Relaxed crystal structures

Ru2AuAl3 (P4/mmm), relaxed in r2SCAN:
{"group": "P4/mmm", "cell": {"a": 3.076, "c": 8.893}, "sites": [["Ru", "2g", 0, 0, 0.3323], ["Au", "1a", 0, 0, 0], ["Al", "1d", 0.5, 0.5, 0.5], ["Al", "2h", 0.5, 0.5, 0.1904]]}

Ca2MgAl3 (P63/mmc), relaxed in r2SCAN:
{"group": "P6_3/mmc", "cell": {"a": 5.805, "c": 9.304}, "sites": [["Ca", "4f", "1/3", "2/3", 0.0677], ["Mg", "2a", 0, 0, 0], ["Al", "6h", 0.8276, 0.6552, 0.25]]}

Li2CuAl3 (P63/mmc), relaxed in r2SCAN:
{"group": "P6_3/mmc", "cell": {"a": 5.241, "c": 8.153}, "sites": [["Li", "4f", "1/3", "2/3", 0.0636], ["Cu", "2a", 0, 0, 0], ["Al", "6h", 0.8339, 0.6678, 0.25]]}

Mg2AuAl3 (R-3m), relaxed in r2SCAN:
{"group": "R-3m", "cell": {"a": 5.373, "c": 12.907}, "sites": [["Mg", "6c", 0, 0, 0.3757], ["Au", "3a", 0, 0, 0], ["Al", "9d", 0.5, 0, 0.5]]}

CaZn2Al3 (P6/mmm), relaxed in r2SCAN:
{"group": "P6/mmm", "cell": {"a": 5.57, "c": 4.167}, "sites": [["Ca", "1a", 0, 0, 0], ["Zn", "2c", "1/3", "2/3", 0], ["Al", "3g", 0.5, 0, 0.5]]}

Mg2AuAl3 (P63/mmc), relaxed in PBEsol:
{"group": "P6_3/mmc", "cell": {"a": 5.397, "c": 8.429}, "sites": [["Mg", "4f", "1/3", "2/3", 0.0669], ["Au", "2a", 0, 0, 0], ["Al", "6h", 0.8282, 0.6564, 0.25]]}

Li2AuAl3 (P3m1), relaxed in PBEsol:
{"group": "P3m1", "cell": {"a": 4.378, "c": 5.634}, "sites": [["Au", "1a", 0, 0, 0], ["Al", "1b", "1/3", "2/3", 0.109], ["Li", "1c", "2/3", "1/3", 0.2927], ["Li", "1a", 0, 0, 0.4765], ["Al", "1b", "1/3", "2/3", 0.5966], ["Al", "1c", "2/3", "1/3", 0.7908]]}

Au2GaAl3 (P-4m2), relaxed in r2SCAN:
{"group": "P-4m2", "cell": {"a": 4.259, "c": 6.004}, "sites": [["Au", "2g", 0, 0.5, 0.2547], ["Ga", "1a", 0, 0, 0], ["Al", "1b", 0.5, 0.5, 0], ["Al", "1c", 0.5, 0.5, 0.5], ["Al", "1d", 0, 0, 0.5]]}

AuGa2Al3 (Cmcm), relaxed in PBEsol:
{"group": "Cmcm", "cell": {"a": 4.03, "b": 25.146, "c": 4.212}, "sites": [["Au", "4c", 0, 0.3118, 0.25], ["Al", "4c", 0, 0.7476, 0.25], ["Al", "4c", 0, 0.878, 0.25], ["Al", "4c", 0, 0.6271, 0.25], ["Ga", "4c", 0, 0.4626, 0.25], ["Ga", "4c", 0, 0.0507, 0.25]]}

AuGa2Al3 (P4/nmm), no spin, relaxed in r2SCAN:
{"group": "P4/nmm", "origin": 1, "cell": {"a": 4.149, "c": 24.766}, "sites": [["Al", "2a", 0, 0, 0], ["Au", "2c", 0, 0.5, 0.0628], ["Al", "4f", 0, 0, 0.1248], ["Au", "2c", 0, 0.5, 0.8124], ["Al", "4f", 0, 0, 0.2518], ["Ga", "2c", 0, 0.5, 0.326], ["Ga", "2c", 0, 0.5, 0.6616], ["Ga", "4f", 0, 0, 0.4214], ["Al", "2c", 0, 0.5, 0.4993]]}

PdGa2Al3 (I4cm), relaxed in r2SCAN:
{"group": "I4cm", "cell": {"a": 6.372, "c": 9.907}, "sites": [["Pd", "4a", 0, 0, 0.25], ["Al", "4a", 0, 0, -0.0002], ["Al", "8c", 0.1508, 0.6508, 0.1493], ["Ga", "8c", 0.145, 0.645, 0.8696]]}

Mg2AuAl3 (Cmcm), no spin, relaxed in r2SCAN:
{"group": "Cmcm", "cell": {"a": 4.263, "b": 25.452, "c": 4.241}, "sites": [["Au", "4c", 0, 0.3078, 0.25], ["Al", "4c", 0, 0.7505, 0.25], ["Al", "4c", 0, 0.8683, 0.25], ["Al", "4c", 0, 0.6311, 0.25], ["Mg", "4c", 0, 0.4521, 0.25], ["Mg", "4c", 0, 0.0492, 0.25]]}

Mg2AuAl3 (Cmcm), relaxed in r2SCAN:
{"group": "Cmcm", "cell": {"a": 5.423, "b": 9.196, "c": 8.585}, "sites": [["Mg", "8f", 0, 0.3345, 0.0638], ["Al", "4a", 0, 0, 0], ["Au", "4c", 0, 0.824, 0.25], ["Al", "8g", 0.2566, 0.0832, 0.25]]}
